Relaxed structures from a DFT study of these cases:
- a 2-atom In cluster on Si(100)-(2×1), with one H on each dimer atom
- a single In adatom on Si(100)-(2×1), with one H on each dimer atom
- a 3-atom In cluster on Si(100)-(2×1), with one H on each dimer atom
- a 4-atom In cluster on Si(100)-(2×1), with one H on each dimer atom
- a 5-atom In cluster on Si(100)-(2×1), with one H on each dimer atom
- a 6-atom In cluster on Si(100)-(2×1), with one H on each dimer atom

They can include metastable forms and reference structures, such as a clean host or a free molecule. Learned potentials proposed many of the starting structures, and made any amorphous part.

A slab (H24In4Si56), relaxed in r2SCAN+rVV10 with the first 32 atoms held:
84
Lattice="10.8715 0 0 0 10.8715 0 0 0 28.8" pbc="T T F"
H 0.804 0.807 2.006
H 6.238 0.805 2
H 1.911 1.913 2.006
H 7.349 1.916 2
H 3.522 3.525 2.006
H 8.956 3.523 2
H 4.629 4.631 2.006
H 10.066 4.633 2
H 0.802 6.241 2
H 6.24 6.243 2.006
H 7.347 7.349 2.006
H 1.913 7.351 2
H 3.52 8.959 2
H 8.958 8.961 2.006
H 4.631 10.069 2
H 10.064 10.067 2.006
Si -0.001 0.001 2.928
Si 5.434 0.001 2.928
Si 2.716 2.719 2.928
Si 8.152 2.719 2.928
Si -0.001 5.437 2.928
Si 5.434 5.437 2.928
Si 2.716 8.155 2.928
Si 8.152 8.155 2.928
Si 4.076 1.36 4.287
Si 9.511 1.36 4.287
Si 1.358 4.078 4.287
Si 6.793 4.078 4.287
Si 4.076 6.796 4.287
Si 9.511 6.796 4.287
Si 1.358 9.514 4.287
Si 6.793 9.514 4.287
Si 8.139 0.014 5.643
Si 5.461 2.7 5.639
Si 10.848 2.739 5.649
Si 2.692 5.458 5.645
Si 0.017 8.132 5.647
Si 5.424 8.172 5.648
Si 2.726 10.857 5.628
Si 8.169 5.424 5.668
Si 1.37 1.369 6.923
Si 4.09 4.088 6.915
Si 9.516 9.512 6.938
Si 6.822 6.839 6.972
Si 4.059 9.516 7.033
Si 6.79 1.347 7.057
Si 9.502 4.057 7.091
Si 1.342 6.784 7.079
Si 2.742 2.725 8.238
Si 5.447 5.447 8.241
Si 0.032 10.857 8.238
Si 8.176 8.211 8.338
Si 2.727 8.15 8.444
Si 5.419 10.852 8.42
Si 8.149 2.669 8.492
Si 10.848 5.429 8.485
Si 4.05 1.426 9.719
Si 1.448 4.03 9.7
Si 6.747 4.14 9.737
Si 4.146 6.744 9.706
Si 1.325 9.571 9.71
Si 9.64 1.256 9.755
Si 9.456 6.851 9.783
Si 6.845 9.555 9.775
Si 2.276 0.477 10.926
Si 0.603 2.211 10.899
Si 4.904 3.269 10.933
Si 3.207 4.979 10.926
Si 7.6 5.968 10.948
Si 5.934 7.695 10.897
Si 10.474 8.591 10.98
Si 8.965 10.46 11.337
In 6.281 0.177 12.044
In 8.595 2.973 12.012
H 2.627 0.117 12.334
H 0.29 2.532 12.337
H 2.83 5.336 12.328
H 5.587 8.019 12.333
H 0.138 8.174 12.32
H 5.234 2.962 12.362
H 7.82 5.617 12.39
H 9.933 0.099 12.532
In 8.299 8.408 13.453
In 8.396 0.611 14.038

A slab (H24In4Si56), relaxed in r2SCAN+rVV10 with the first 32 atoms held:
84
Lattice="10.8715 0 0 0 10.8715 0 0 0 28.8" pbc="T T F"
H 0.804 0.807 2.006
H 6.238 0.805 2
H 1.911 1.913 2.006
H 7.349 1.916 2
H 3.522 3.525 2.006
H 8.956 3.523 2
H 4.629 4.631 2.006
H 10.066 4.633 2
H 0.802 6.241 2
H 6.24 6.243 2.006
H 7.347 7.349 2.006
H 1.913 7.351 2
H 3.52 8.959 2
H 8.958 8.961 2.006
H 4.631 10.069 2
H 10.064 10.067 2.006
Si -0.001 0.001 2.928
Si 5.434 0.001 2.928
Si 2.716 2.719 2.928
Si 8.152 2.719 2.928
Si -0.001 5.437 2.928
Si 5.434 5.437 2.928
Si 2.716 8.155 2.928
Si 8.152 8.155 2.928
Si 4.076 1.36 4.287
Si 9.511 1.36 4.287
Si 1.358 4.078 4.287
Si 6.793 4.078 4.287
Si 4.076 6.796 4.287
Si 9.511 6.796 4.287
Si 1.358 9.514 4.287
Si 6.793 9.514 4.287
Si 8.137 0.015 5.647
Si 5.45 2.704 5.647
Si 10.848 2.736 5.648
Si 8.171 5.414 5.647
Si 2.704 5.452 5.646
Si 0.017 8.139 5.641
Si 5.42 8.173 5.642
Si 2.736 10.857 5.638
Si 1.361 1.36 6.93
Si 4.08 4.081 6.945
Si 6.794 6.793 6.935
Si 9.521 9.518 6.936
Si 4.085 9.525 7.043
Si 6.781 1.348 7.064
Si 9.502 4.069 7.075
Si 1.373 6.811 7.054
Si 2.72 2.714 8.258
Si 5.423 5.459 8.28
Si 8.169 8.143 8.252
Si 0.035 10.851 8.267
Si 0.009 5.442 8.434
Si 2.742 8.181 8.446
Si 8.127 2.697 8.471
Si 5.428 10.87 8.484
Si 9.58 1.292 9.725
Si 1.423 4.041 9.695
Si 9.479 6.849 9.707
Si 4.028 1.428 9.79
Si 6.726 4.132 9.753
Si 4.128 6.798 9.79
Si 6.885 9.461 9.753
Si 1.37 9.563 9.801
Si 0.467 2.287 10.934
Si 4.858 3.291 10.942
Si 3.168 4.997 10.942
Si 7.715 5.906 10.944
Si 10.435 8.602 10.938
Si 8.743 10.303 10.914
Si 2.158 0.601 10.964
Si 6.042 7.618 10.959
In 5.756 0.198 12.019
In 3.099 8.498 11.987
In 7.826 2.374 12.151
H 0.129 2.646 12.345
H 2.449 0.306 12.409
H 5.15 3.047 12.401
H 2.791 5.309 12.357
H 8.064 5.585 12.361
H 10.739 8.244 12.361
H 8.502 10.578 12.377
H 5.818 7.795 12.464
In 4.997 9.171 14.121

A slab (H24In4Si56), relaxed in r2SCAN+rVV10 with the first 32 atoms held:
84
Lattice="10.8715 0 0 0 10.8715 0 0 0 28.8" pbc="T T F"
H 0.804 0.807 2.006
H 6.238 0.805 2
H 1.911 1.913 2.006
H 7.349 1.916 2
H 3.522 3.525 2.006
H 8.956 3.523 2
H 4.629 4.631 2.006
H 10.066 4.633 2
H 0.802 6.241 2
H 6.24 6.243 2.006
H 7.347 7.349 2.006
H 1.913 7.351 2
H 3.52 8.959 2
H 8.958 8.961 2.006
H 4.631 10.069 2
H 10.064 10.067 2.006
Si -0.001 0.001 2.928
Si 5.434 0.001 2.928
Si 2.716 2.719 2.928
Si 8.152 2.719 2.928
Si -0.001 5.437 2.928
Si 5.434 5.437 2.928
Si 2.716 8.155 2.928
Si 8.152 8.155 2.928
Si 4.076 1.36 4.287
Si 9.511 1.36 4.287
Si 1.358 4.078 4.287
Si 6.793 4.078 4.287
Si 4.076 6.796 4.287
Si 9.511 6.796 4.287
Si 1.358 9.514 4.287
Si 6.793 9.514 4.287
Si 8.135 0.023 5.642
Si 5.455 2.702 5.641
Si 10.853 2.736 5.644
Si 8.174 5.416 5.643
Si 2.692 5.455 5.642
Si 0.015 8.134 5.642
Si 5.416 8.174 5.643
Si 2.737 10.853 5.645
Si 1.358 1.361 6.929
Si 4.074 4.079 6.919
Si 6.798 6.796 6.921
Si 9.511 9.515 6.923
Si 6.807 1.376 7.065
Si 9.512 4.073 7.071
Si 1.339 6.781 7.069
Si 4.079 9.515 7.073
Si 2.72 2.72 8.246
Si 5.435 5.435 8.233
Si 8.159 8.154 8.244
Si 0 10.87 8.249
Si 2.703 8.142 8.445
Si 5.452 0.018 8.454
Si 8.164 2.728 8.486
Si 10.856 5.418 8.49
Si 4.028 1.43 9.703
Si 4.133 6.732 9.68
Si 6.865 9.46 9.697
Si 1.292 9.559 9.702
Si 9.577 1.292 9.768
Si 1.426 4.012 9.764
Si 6.737 4.151 9.758
Si 9.434 6.841 9.76
Si 2.288 0.43 10.918
Si 0.588 2.131 10.926
Si 4.92 3.227 10.938
Si 3.246 4.946 10.93
Si 7.565 6.021 10.933
Si 5.863 7.723 10.905
Si 10.38 8.643 10.936
Si 8.67 10.33 10.94
In 8.385 3.065 12.115
H 2.656 0.062 12.317
H 5.253 2.861 12.348
In 10.565 5.035 12.25
H 2.921 5.332 12.332
H 5.478 8.099 12.297
H 10.752 8.298 12.342
H 0.286 2.404 12.399
H 7.818 5.739 12.396
H 8.318 10.668 12.353
In 9.059 1.918 14.712
In 0.631 3.675 14.663

A slab (H24In4Si56), relaxed in r2SCAN+rVV10 with the first 32 atoms held:
84
Lattice="10.8715 0 0 0 10.8715 0 0 0 28.8" pbc="T T F"
H 0.804 0.807 2.006
H 6.238 0.805 2
H 1.911 1.913 2.006
H 7.349 1.916 2
H 3.522 3.525 2.006
H 8.956 3.523 2
H 4.629 4.631 2.006
H 10.066 4.633 2
H 0.802 6.241 2
H 6.24 6.243 2.006
H 7.347 7.349 2.006
H 1.913 7.351 2
H 3.52 8.959 2
H 8.958 8.961 2.006
H 4.631 10.069 2
H 10.064 10.067 2.006
Si -0.001 0.001 2.928
Si 5.434 0.001 2.928
Si 2.716 2.719 2.928
Si 8.152 2.719 2.928
Si -0.001 5.437 2.928
Si 5.434 5.437 2.928
Si 2.716 8.155 2.928
Si 8.152 8.155 2.928
Si 4.076 1.36 4.287
Si 9.511 1.36 4.287
Si 1.358 4.078 4.287
Si 6.793 4.078 4.287
Si 4.076 6.796 4.287
Si 9.511 6.796 4.287
Si 1.358 9.514 4.287
Si 6.793 9.514 4.287
Si 8.143 0.021 5.647
Si 5.462 2.691 5.643
Si 10.851 2.725 5.647
Si 8.168 5.425 5.626
Si 2.694 5.463 5.638
Si 0.019 8.14 5.647
Si 5.409 8.178 5.638
Si 2.727 10.854 5.663
Si 4.072 4.075 6.906
Si 6.775 6.783 6.909
Si 9.515 9.512 6.947
Si 1.31 1.321 6.976
Si 9.508 4.091 7.035
Si 6.819 1.371 7.077
Si 1.365 6.808 7.073
Si 4.095 9.524 7.084
Si 2.704 2.719 8.214
Si 5.428 5.422 8.238
Si 8.124 8.148 8.214
Si 8.186 2.746 8.448
Si 10.867 5.43 8.439
Si 10.809 10.852 8.367
Si 5.484 -0.001 8.483
Si 2.733 8.161 8.471
Si 4.034 1.448 9.669
Si 1.425 4.017 9.7
Si 6.732 4.138 9.729
Si 4.136 6.716 9.718
Si 9.412 6.839 9.654
Si 6.872 9.4 9.749
Si 9.488 1.317 9.824
Si 1.329 9.541 9.809
Si 2.24 0.583 10.898
Si 0.509 2.229 10.914
Si 4.899 3.243 10.922
Si 3.195 4.944 10.927
Si 7.644 5.941 10.934
Si 5.919 7.618 10.939
Si 10.352 8.572 10.933
Si 8.514 10.098 11.293
In 8.025 1.852 12.181
H 10.716 7.867 12.225
H 2.712 0.332 12.309
H 5.214 2.858 12.333
H 2.821 5.301 12.329
H 8.054 5.584 12.327
H 5.538 7.99 12.336
H 0.247 2.562 12.359
H 8.059 9.053 12.478
In 2.009 8.881 12.791
In 10.36 10.578 13.551
In 7.331 10.451 13.948

A slab (H24In4Si56), relaxed in r2SCAN+rVV10 with the first 32 atoms held:
84
Lattice="10.8715 0 0 0 10.8715 0 0 0 28.8" pbc="T T F"
H 0.804 0.807 2.006
H 6.238 0.805 2
H 1.911 1.913 2.006
H 7.349 1.916 2
H 3.522 3.525 2.006
H 8.956 3.523 2
H 4.629 4.631 2.006
H 10.066 4.633 2
H 0.802 6.241 2
H 6.24 6.243 2.006
H 7.347 7.349 2.006
H 1.913 7.351 2
H 3.52 8.959 2
H 8.958 8.961 2.006
H 4.631 10.069 2
H 10.064 10.067 2.006
Si -0.001 0.001 2.928
Si 5.434 0.001 2.928
Si 2.716 2.719 2.928
Si 8.152 2.719 2.928
Si -0.001 5.437 2.928
Si 5.434 5.437 2.928
Si 2.716 8.155 2.928
Si 8.152 8.155 2.928
Si 4.076 1.36 4.287
Si 9.511 1.36 4.287
Si 1.358 4.078 4.287
Si 6.793 4.078 4.287
Si 4.076 6.796 4.287
Si 9.511 6.796 4.287
Si 1.358 9.514 4.287
Si 6.793 9.514 4.287
Si 8.137 0.017 5.641
Si 5.455 2.691 5.638
Si 10.853 2.731 5.644
Si 8.17 5.426 5.625
Si 2.696 5.462 5.642
Si 0.021 8.136 5.646
Si 5.413 8.179 5.647
Si 2.732 10.854 5.665
Si 4.066 4.063 6.912
Si 6.783 6.783 6.918
Si 9.51 9.509 6.936
Si 1.316 1.332 6.966
Si 9.509 4.095 7.034
Si 6.803 1.36 7.062
Si 1.372 6.813 7.079
Si 4.1 9.525 7.097
Si 2.708 2.704 8.235
Si 5.43 5.411 8.231
Si 8.162 8.123 8.232
Si 10.813 10.853 8.329
Si 8.168 2.733 8.414
Si 0.004 5.431 8.439
Si 5.485 0.003 8.505
Si 2.73 8.177 8.486
Si 4.003 1.413 9.738
Si 1.409 4.003 9.7
Si 6.724 4.105 9.712
Si 4.136 6.704 9.703
Si 9.451 6.834 9.701
Si 9.466 1.304 9.769
Si 6.913 9.384 9.765
Si 1.3 9.576 9.776
Si 2.166 0.562 10.943
Si 0.445 2.224 10.896
Si 4.885 3.25 10.927
Si 3.177 4.943 10.921
Si 7.685 5.871 10.922
Si 5.963 7.542 10.906
Si 10.433 8.56 10.969
Si 8.591 10.106 11.305
In 5.123 10.375 12.043
In 8.009 1.923 12.083
H 0.123 2.581 12.329
H 2.818 5.321 12.321
H 8.054 5.514 12.326
H 5.639 7.841 12.346
H 10.848 8.004 12.299
H 2.505 0.332 12.385
H 5.208 2.914 12.351
H 8.097 9.134 12.532
In 10.593 10.677 13.491
In 7.531 10.629 13.998

A slab (H24In4Si56), relaxed in r2SCAN+rVV10 with the first 32 atoms held:
84
Lattice="10.8715 0 0 0 10.8715 0 0 0 28.8" pbc="T T F"
H 0.804 0.807 2.006
H 6.238 0.805 2
H 1.911 1.913 2.006
H 7.349 1.916 2
H 3.522 3.525 2.006
H 8.956 3.523 2
H 4.629 4.631 2.006
H 10.066 4.633 2
H 0.802 6.241 2
H 6.24 6.243 2.006
H 7.347 7.349 2.006
H 1.913 7.351 2
H 3.52 8.959 2
H 8.958 8.961 2.006
H 4.631 10.069 2
H 10.064 10.067 2.006
Si -0.001 0.001 2.928
Si 5.434 0.001 2.928
Si 2.716 2.719 2.928
Si 8.152 2.719 2.928
Si -0.001 5.437 2.928
Si 5.434 5.437 2.928
Si 2.716 8.155 2.928
Si 8.152 8.155 2.928
Si 4.076 1.36 4.287
Si 9.511 1.36 4.287
Si 1.358 4.078 4.287
Si 6.793 4.078 4.287
Si 4.076 6.796 4.287
Si 9.511 6.796 4.287
Si 1.358 9.514 4.287
Si 6.793 9.514 4.287
Si 8.134 0.025 5.647
Si 5.456 2.703 5.649
Si 10.851 2.736 5.647
Si 8.169 5.42 5.645
Si 2.697 5.454 5.636
Si 0.015 8.135 5.639
Si 5.417 8.172 5.637
Si 2.731 10.857 5.642
Si 1.352 1.355 6.941
Si 4.072 4.081 6.931
Si 6.782 6.789 6.932
Si 9.511 9.514 6.932
Si 1.351 6.786 7.043
Si 6.805 1.373 7.08
Si 9.521 4.089 7.071
Si 4.063 9.5 7.05
Si 2.71 2.725 8.249
Si 8.136 8.161 8.241
Si 5.391 5.468 8.265
Si 0.016 10.843 8.275
Si 2.696 8.13 8.43
Si 5.426 10.87 8.432
Si 8.176 2.744 8.479
Si 0.006 5.442 8.481
Si 4.01 1.406 9.69
Si 6.715 4.159 9.727
Si 9.421 6.861 9.746
Si 6.834 9.459 9.701
Si 9.59 1.296 9.752
Si 1.412 4.009 9.782
Si 4.062 6.757 9.804
Si 1.314 9.512 9.781
Si 2.268 0.445 10.934
Si 0.591 2.146 10.943
Si 4.957 3.162 10.929
Si 7.564 6.023 10.922
Si 5.877 7.71 10.936
Si 8.6 10.395 10.936
Si 3.269 4.839 10.96
Si 10.268 8.69 10.951
In 10.552 5.246 12.029
In 2.374 7.851 12.019
In 8.477 3.046 12.116
H 2.647 0.127 12.346
H 5.299 2.796 12.336
H 0.3 2.396 12.399
H 2.969 5.132 12.402
H 7.809 5.747 12.381
H 5.574 8.079 12.355
H 8.248 10.716 12.352
H 10.461 8.516 12.459
In 0.429 7.168 14.1

A slab (H24In4Si56), relaxed in r2SCAN+rVV10 with the first 32 atoms held:
84
Lattice="10.8715 0 0 0 10.8715 0 0 0 28.8" pbc="T T F"
H 0.804 0.807 2.006
H 6.238 0.805 2
H 1.911 1.913 2.006
H 7.349 1.916 2
H 3.522 3.525 2.006
H 8.956 3.523 2
H 4.629 4.631 2.006
H 10.066 4.633 2
H 0.802 6.241 2
H 6.24 6.243 2.006
H 7.347 7.349 2.006
H 1.913 7.351 2
H 3.52 8.959 2
H 8.958 8.961 2.006
H 4.631 10.069 2
H 10.064 10.067 2.006
Si -0.001 0.001 2.928
Si 5.434 0.001 2.928
Si 2.716 2.719 2.928
Si 8.152 2.719 2.928
Si -0.001 5.437 2.928
Si 5.434 5.437 2.928
Si 2.716 8.155 2.928
Si 8.152 8.155 2.928
Si 4.076 1.36 4.287
Si 9.511 1.36 4.287
Si 1.358 4.078 4.287
Si 6.793 4.078 4.287
Si 4.076 6.796 4.287
Si 9.511 6.796 4.287
Si 1.358 9.514 4.287
Si 6.793 9.514 4.287
Si 8.13 0.022 5.643
Si 5.453 2.703 5.644
Si 10.85 2.736 5.645
Si 8.173 5.411 5.646
Si 2.699 5.456 5.647
Si 0.021 8.135 5.646
Si 5.416 8.175 5.642
Si 2.737 10.854 5.637
Si 1.371 1.367 6.921
Si 4.075 4.076 6.936
Si 6.793 6.795 6.926
Si 9.511 9.519 6.926
Si 6.784 1.356 7.07
Si 9.499 4.06 7.082
Si 1.368 6.801 7.08
Si 4.081 9.524 7.061
Si 0.01 0.009 8.231
Si 8.154 8.153 8.245
Si 2.738 2.699 8.261
Si 5.438 5.438 8.253
Si 5.423 0.012 8.473
Si 8.129 2.697 8.491
Si 0.002 5.424 8.451
Si 2.735 8.178 8.472
Si 9.588 1.284 9.725
Si 1.427 4.009 9.699
Si 6.708 4.133 9.745
Si 4.154 6.747 9.731
Si 9.453 6.845 9.699
Si 6.861 9.46 9.746
Si 1.301 9.602 9.713
Si 4.031 1.413 9.817
Si 0.488 2.24 10.935
Si 3.172 4.989 10.935
Si 7.689 5.902 10.932
Si 6.001 7.609 10.932
Si 10.412 8.609 10.908
Si 8.723 10.325 10.915
Si 2.17 0.527 10.97
Si 4.875 3.298 10.965
In 5.784 0.297 12.062
H 0.105 2.632 12.327
H 2.778 5.37 12.325
H 8.058 5.556 12.339
H 10.778 8.249 12.312
H 2.475 0.155 12.382
H 5.189 2.989 12.401
H 5.726 7.893 12.403
H 8.717 10.439 12.49
In 8.146 1.46 13.342
In 5.22 9.203 14.189
In 8.192 9.642 14.655

A slab (H24In4Si56), relaxed in r2SCAN+rVV10 with the first 32 atoms held:
84
Lattice="10.8715 0 0 0 10.8715 0 0 0 28.8" pbc="T T F"
H 0.804 0.807 2.006
H 6.238 0.805 2
H 1.911 1.913 2.006
H 7.349 1.916 2
H 3.522 3.525 2.006
H 8.956 3.523 2
H 4.629 4.631 2.006
H 10.066 4.633 2
H 0.802 6.241 2
H 6.24 6.243 2.006
H 7.347 7.349 2.006
H 1.913 7.351 2
H 3.52 8.959 2
H 8.958 8.961 2.006
H 4.631 10.069 2
H 10.064 10.067 2.006
Si -0.001 0.001 2.928
Si 5.434 0.001 2.928
Si 2.716 2.719 2.928
Si 8.152 2.719 2.928
Si -0.001 5.437 2.928
Si 5.434 5.437 2.928
Si 2.716 8.155 2.928
Si 8.152 8.155 2.928
Si 4.076 1.36 4.287
Si 9.511 1.36 4.287
Si 1.358 4.078 4.287
Si 6.793 4.078 4.287
Si 4.076 6.796 4.287
Si 9.511 6.796 4.287
Si 1.358 9.514 4.287
Si 6.793 9.514 4.287
Si 8.132 0.016 5.644
Si 5.456 2.692 5.643
Si 10.851 2.742 5.639
Si 8.173 5.425 5.647
Si 2.696 5.458 5.641
Si 0.014 8.129 5.647
Si 5.411 8.18 5.647
Si 2.745 10.852 5.641
Si 1.375 1.372 6.912
Si 4.068 4.068 6.918
Si 6.796 6.812 6.935
Si 9.501 9.505 6.935
Si 6.791 1.349 7.078
Si 9.52 4.087 7.07
Si 1.354 6.789 7.077
Si 4.073 9.514 7.087
Si 5.437 5.424 8.218
Si 0.034 10.859 8.202
Si 2.706 2.733 8.259
Si 8.146 8.159 8.29
Si 8.163 2.713 8.449
Si 5.428 0.003 8.494
Si -0.001 5.439 8.485
Si 2.702 8.155 8.478
Si 9.628 1.293 9.649
Si 4.002 1.437 9.736
Si 6.73 4.131 9.697
Si 4.132 6.702 9.691
Si 1.267 9.577 9.73
Si 1.418 4.021 9.774
Si 9.487 6.897 9.762
Si 6.847 9.466 9.796
Si 2.211 0.494 10.94
Si 0.505 2.195 10.943
Si 4.951 3.22 10.944
Si 7.653 5.92 10.912
Si 5.924 7.589 10.923
Si 8.739 10.383 10.901
Si 3.244 4.924 10.954
Si 10.445 8.642 11.091
H 8.349 0.215 12.181
H 2.57 0.121 12.345
H 0.081 2.515 12.34
H 5.346 2.854 12.338
H 7.959 5.514 12.331
H 5.457 7.859 12.328
H 2.92 5.324 12.359
In 10.59 5.955 12.515
In 6.322 10.111 12.986
In 8.796 8.38 13.561
In 0.984 8.446 13.68
H 10.221 9.564 14.175

A slab (H24In4Si56), relaxed in PBEsol with the first 32 atoms held:
84
Lattice="10.8715 0 0 0 10.8715 0 0 0 28.8" pbc="T T F"
H 0.804 0.807 2.006
H 6.238 0.805 2
H 1.911 1.913 2.006
H 7.349 1.916 2
H 3.522 3.525 2.006
H 8.956 3.523 2
H 4.629 4.631 2.006
H 10.066 4.633 2
H 0.802 6.241 2
H 6.24 6.243 2.006
H 7.347 7.349 2.006
H 1.913 7.351 2
H 3.52 8.959 2
H 8.958 8.961 2.006
H 4.631 10.069 2
H 10.064 10.067 2.006
Si -0.001 0.001 2.928
Si 5.434 0.001 2.928
Si 2.716 2.719 2.928
Si 8.152 2.719 2.928
Si -0.001 5.437 2.928
Si 5.434 5.437 2.928
Si 2.716 8.155 2.928
Si 8.152 8.155 2.928
Si 4.076 1.36 4.287
Si 9.511 1.36 4.287
Si 1.358 4.078 4.287
Si 6.793 4.078 4.287
Si 4.076 6.796 4.287
Si 9.511 6.796 4.287
Si 1.358 9.514 4.287
Si 6.793 9.514 4.287
Si 8.143 0.021 5.643
Si 5.458 2.694 5.64
Si 10.852 2.725 5.644
Si 8.168 5.426 5.621
Si 2.694 5.463 5.636
Si 0.021 8.137 5.643
Si 5.41 8.176 5.634
Si 2.726 10.855 5.658
Si 4.068 4.076 6.908
Si 6.77 6.775 6.904
Si 9.517 9.509 6.939
Si 1.306 1.317 6.972
Si 9.513 4.098 7.026
Si 6.819 1.375 7.063
Si 1.365 6.804 7.069
Si 4.097 9.523 7.07
Si 2.695 2.718 8.211
Si 5.429 5.418 8.243
Si 8.119 8.146 8.201
Si 8.188 2.75 8.426
Si 10.867 5.432 8.438
Si 10.81 10.848 8.361
Si 5.481 0.002 8.46
Si 2.741 8.157 8.454
Si 9.411 6.85 9.648
Si 4.033 1.446 9.651
Si 1.417 4.009 9.701
Si 6.743 4.131 9.727
Si 4.138 6.717 9.717
Si 6.865 9.405 9.722
Si 9.465 1.3 9.8
Si 1.335 9.533 9.791
Si 2.228 0.586 10.874
Si 0.485 2.207 10.894
Si 4.9 3.24 10.901
Si 3.197 4.935 10.915
Si 7.642 5.949 10.922
Si 5.927 7.627 10.93
Si 10.332 8.613 10.912
Si 8.498 10.148 11.244
In 7.947 1.909 12.082
H 10.683 7.901 12.226
H 2.705 0.34 12.302
H 5.227 2.843 12.323
H 2.831 5.296 12.331
H 8.052 5.582 12.325
H 5.549 8.018 12.339
H 0.209 2.521 12.357
H 8.047 9.084 12.446
In 1.986 8.897 12.684
In 10.39 10.67 13.382
In 7.396 10.513 13.909

A slab (H24In4Si56), relaxed in rev-vdW-DF2 with the first 32 atoms held:
84
Lattice="10.8715 0 0 0 10.8715 0 0 0 28.8" pbc="T T F"
H 0.804 0.807 2.006
H 6.238 0.805 2
H 1.911 1.913 2.006
H 7.349 1.916 2
H 3.522 3.525 2.006
H 8.956 3.523 2
H 4.629 4.631 2.006
H 10.066 4.633 2
H 0.802 6.241 2
H 6.24 6.243 2.006
H 7.347 7.349 2.006
H 1.913 7.351 2
H 3.52 8.959 2
H 8.958 8.961 2.006
H 4.631 10.069 2
H 10.064 10.067 2.006
Si -0.001 0.001 2.928
Si 5.434 0.001 2.928
Si 2.716 2.719 2.928
Si 8.152 2.719 2.928
Si -0.001 5.437 2.928
Si 5.434 5.437 2.928
Si 2.716 8.155 2.928
Si 8.152 8.155 2.928
Si 4.076 1.36 4.287
Si 9.511 1.36 4.287
Si 1.358 4.078 4.287
Si 6.793 4.078 4.287
Si 4.076 6.796 4.287
Si 9.511 6.796 4.287
Si 1.358 9.514 4.287
Si 6.793 9.514 4.287
Si 8.167 5.426 5.636
Si 2.695 5.463 5.647
Si 5.41 8.177 5.648
Si 8.144 0.021 5.658
Si 5.462 2.69 5.652
Si 10.851 2.724 5.657
Si 0.018 8.141 5.657
Si 2.727 10.855 5.673
Si 4.072 4.074 6.924
Si 6.774 6.783 6.931
Si 1.307 1.32 6.995
Si 9.515 9.511 6.97
Si 6.822 1.372 7.094
Si 9.507 4.091 7.052
Si 1.364 6.808 7.089
Si 4.1 9.526 7.1
Si 2.702 2.718 8.238
Si 8.121 8.149 8.247
Si 5.428 5.419 8.266
Si 10.808 10.852 8.4
Si 5.489 0 8.509
Si 8.191 2.742 8.477
Si 10.865 5.43 8.461
Si 2.735 8.163 8.491
Si 4.033 1.448 9.698
Si 1.42 4.015 9.73
Si 4.135 6.717 9.748
Si 9.413 6.838 9.691
Si 6.733 4.134 9.764
Si 6.877 9.405 9.795
Si 1.331 9.539 9.847
Si 9.476 1.302 9.87
Si 2.242 0.581 10.942
Si 0.502 2.227 10.957
Si 4.893 3.243 10.961
Si 3.188 4.946 10.964
Si 7.646 5.937 10.98
Si 5.916 7.618 10.984
Si 10.359 8.568 10.984
Si 8.512 10.105 11.362
In 7.996 1.888 12.267
H 10.732 7.835 12.27
H 2.727 0.338 12.361
H 0.25 2.581 12.409
H 5.202 2.855 12.384
H 2.809 5.307 12.376
H 8.061 5.572 12.381
H 5.517 7.987 12.388
H 8.055 9.032 12.535
In 2.077 8.825 12.849
In 10.389 10.576 13.636
In 7.302 10.429 14.048

A slab (H24In4Si56), relaxed in PBEsol with the first 32 atoms held:
84
Lattice="10.8715 0 0 0 10.8715 0 0 0 28.8" pbc="T T F"
H 0.804 0.807 2.006
H 6.238 0.805 2
H 1.911 1.913 2.006
H 7.349 1.916 2
H 3.522 3.525 2.006
H 8.956 3.523 2
H 4.629 4.631 2.006
H 10.066 4.633 2
H 0.802 6.241 2
H 6.24 6.243 2.006
H 7.347 7.349 2.006
H 1.913 7.351 2
H 3.52 8.959 2
H 8.958 8.961 2.006
H 4.631 10.069 2
H 10.064 10.067 2.006
Si -0.001 0.001 2.928
Si 5.434 0.001 2.928
Si 2.716 2.719 2.928
Si 8.152 2.719 2.928
Si -0.001 5.437 2.928
Si 5.434 5.437 2.928
Si 2.716 8.155 2.928
Si 8.152 8.155 2.928
Si 4.076 1.36 4.287
Si 9.511 1.36 4.287
Si 1.358 4.078 4.287
Si 6.793 4.078 4.287
Si 4.076 6.796 4.287
Si 9.511 6.796 4.287
Si 1.358 9.514 4.287
Si 6.793 9.514 4.287
Si 8.13 0.023 5.638
Si 5.452 2.704 5.64
Si 10.848 2.738 5.641
Si 8.175 5.41 5.643
Si 2.698 5.458 5.644
Si 0.023 8.132 5.643
Si 5.415 8.174 5.637
Si 2.737 10.853 5.631
Si 1.371 1.367 6.911
Si 4.075 4.079 6.931
Si 6.792 6.793 6.919
Si 9.513 9.518 6.917
Si 6.785 1.358 7.058
Si 9.501 4.061 7.078
Si 1.367 6.799 7.077
Si 4.077 9.52 7.051
Si 0.013 0.007 8.22
Si 2.736 2.7 8.249
Si 5.439 5.44 8.25
Si 8.156 8.152 8.233
Si 5.42 0.012 8.447
Si 0.002 5.425 8.448
Si 8.132 2.698 8.478
Si 2.732 8.174 8.465
Si 9.59 1.284 9.705
Si 1.429 4.008 9.691
Si 6.715 4.133 9.731
Si 4.153 6.747 9.724
Si 9.453 6.85 9.69
Si 6.857 9.467 9.717
Si 1.299 9.6 9.702
Si 4.033 1.409 9.789
Si 2.18 0.523 10.947
Si 0.494 2.227 10.916
Si 4.884 3.286 10.937
Si 3.185 4.976 10.92
Si 7.68 5.914 10.914
Si 6.001 7.622 10.912
Si 10.395 8.629 10.891
Si 8.708 10.34 10.899
In 5.824 0.331 11.928
H 0.096 2.604 12.324
H 2.794 5.348 12.326
H 8.044 5.572 12.336
H 10.751 8.274 12.312
H 2.514 0.147 12.368
H 5.215 2.949 12.38
H 5.741 7.898 12.412
H 8.735 10.422 12.512
In 8.175 1.501 13.218
In 5.119 9.272 14.036
In 8.055 9.724 14.61
